Relaxed structures: TiN(001) on Sc2Si2O7(111) (thortveitite structure)

The metal film is strained to fit the substrate, and the learned potential PET-MAD placed it. DFT then relaxed the substrate's upper half and the film's two nearest planes, with the rest of the film rigid.

The substrate's slab alone (42 O, 12 Sc and 12 Si atoms), relaxed in r2SCAN+rVV10:
66
Lattice="4.5865 7.5202 0 -6.0973 7.5202 0 0 0 27.7117" pbc="T T F"
O -4.269 7.024 5.5
O 1.073 7.024 5.5
O 0.231 3.629 5.749
O -0.524 11.15 5.749
Sc -3.671 4.913 6.073
Sc 1.671 4.913 6.073
O -1.852 8.841 6.229
O 3.49 8.841 6.229
Si -3.128 7.785 6.411
Si 2.214 7.785 6.411
O -2.317 3.629 6.473
O -3.072 11.149 6.473
Si -0.884 2.968 6.692
O -2.225 6.455 6.745
O 3.117 6.454 6.745
Si -1.64 10.488 6.692
Sc -5.749 7.149 7.118
Sc -0.407 7.149 7.118
O -4.136 8.476 7.489
O 1.205 8.476 7.489
O 0.691 5.547 7.778
O -0.064 13.067 7.778
O -0.398 2.961 8.274
O -1.153 10.481 8.274
O -0.147 0.275 9.023
O -0.903 7.796 9.023
Sc -4.848 9.473 9.075
Sc 0.494 9.473 9.075
O -3.136 3.898 9.331
O 2.205 3.898 9.331
Si -4.029 5.262 9.255
Si 1.313 5.262 9.255
O -3.083 6.495 9.672
O 2.259 6.495 9.672
Sc -1.328 3.432 10.147
Si -2.117 7.703 10.085
Si 3.225 7.703 10.085
O -3.003 9.061 10.067
O 2.339 9.061 10.067
Sc -2.083 10.952 10.147
O 0.026 5.114 10.261
O -0.729 12.634 10.261
O 0.342 2.436 11.008
O -0.414 9.957 11.008
O -1.495 7.367 11.55
O 3.847 7.367 11.55
O -2.023 4.391 11.81
O -2.778 11.912 11.81
Sc -0.432 5.73 12.193
Sc -1.187 13.25 12.193
O -3.938 6.417 12.511
O 1.404 6.416 12.511
Si 0.763 2.411 12.615
Si 0.007 9.931 12.615
Si -3.04 5.09 12.872
Si 2.302 5.09 12.872
O -3.949 9.202 12.892
O 1.393 9.202 12.892
O 1.016 4.05 13.07
O 0.26 11.57 13.07
Sc -2.536 7.972 13.236
Sc 2.806 7.972 13.236
O -0.409 1.812 13.53
O -1.164 9.332 13.53
O -1.917 5.862 13.799
O 3.425 5.862 13.799

The strained film alone (36 N and 36 Ti atoms), relaxed in r2SCAN+rVV10:
72
Lattice="4.5865 7.5202 0 -6.0973 7.5202 0 0 0 27.7117" pbc="T T F"
N 0.271 1.418 16.045
N -2.271 3.089 16.045
N 1.8 3.924 16.045
N -0.742 5.595 16.045
N 3.329 6.431 16.045
N -3.284 7.267 16.045
N 0.786 8.102 16.045
N -1.756 9.773 16.045
N -0.227 12.28 16.045
Ti -0.236 3.506 16.199
Ti -2.778 5.178 16.199
Ti 1.293 6.013 16.199
Ti -5.32 6.849 16.199
Ti -1.249 7.684 16.199
Ti 2.822 8.52 16.199
Ti -3.791 9.356 16.199
Ti 0.28 10.191 16.199
Ti -2.262 11.862 16.199
Ti 0.271 1.418 18.204
Ti -2.271 3.089 18.204
N -0.236 3.506 18.191
Ti 1.8 3.924 18.204
N -2.778 5.178 18.191
Ti -0.742 5.596 18.204
N 1.293 6.013 18.191
Ti 3.329 6.431 18.204
N -5.32 6.849 18.191
Ti -3.284 7.267 18.204
N -1.249 7.684 18.191
Ti 0.787 8.102 18.204
N 2.822 8.52 18.191
N -3.791 9.356 18.191
Ti -1.755 9.774 18.204
N 0.28 10.191 18.191
N -2.262 11.862 18.191
Ti -0.227 12.28 18.204
N 0.271 1.417 20.318
N -2.271 3.089 20.318
Ti -0.236 3.506 20.318
N 1.799 3.924 20.318
Ti -2.778 5.177 20.318
N -0.743 5.595 20.318
Ti 1.293 6.013 20.318
N 3.328 6.431 20.318
Ti -5.32 6.849 20.318
N -3.285 7.266 20.318
Ti -1.249 7.684 20.318
N 0.786 8.102 20.318
Ti 2.822 8.52 20.318
Ti -3.791 9.355 20.318
N -1.756 9.773 20.318
Ti 0.28 10.191 20.318
Ti -2.263 11.862 20.318
N -0.227 12.28 20.318
Ti 0.271 1.417 22.431
Ti -2.271 3.089 22.431
N -0.236 3.506 22.431
Ti 1.799 3.924 22.431
N -2.778 5.177 22.431
Ti -0.743 5.595 22.431
N 1.293 6.013 22.431
Ti 3.328 6.431 22.431
N -5.32 6.849 22.431
Ti -3.285 7.266 22.431
N -1.249 7.684 22.431
Ti 0.786 8.102 22.431
N 2.822 8.52 22.431
N -3.791 9.355 22.431
Ti -1.756 9.773 22.431
N 0.28 10.191 22.431
N -2.263 11.862 22.431
Ti -0.227 12.28 22.431
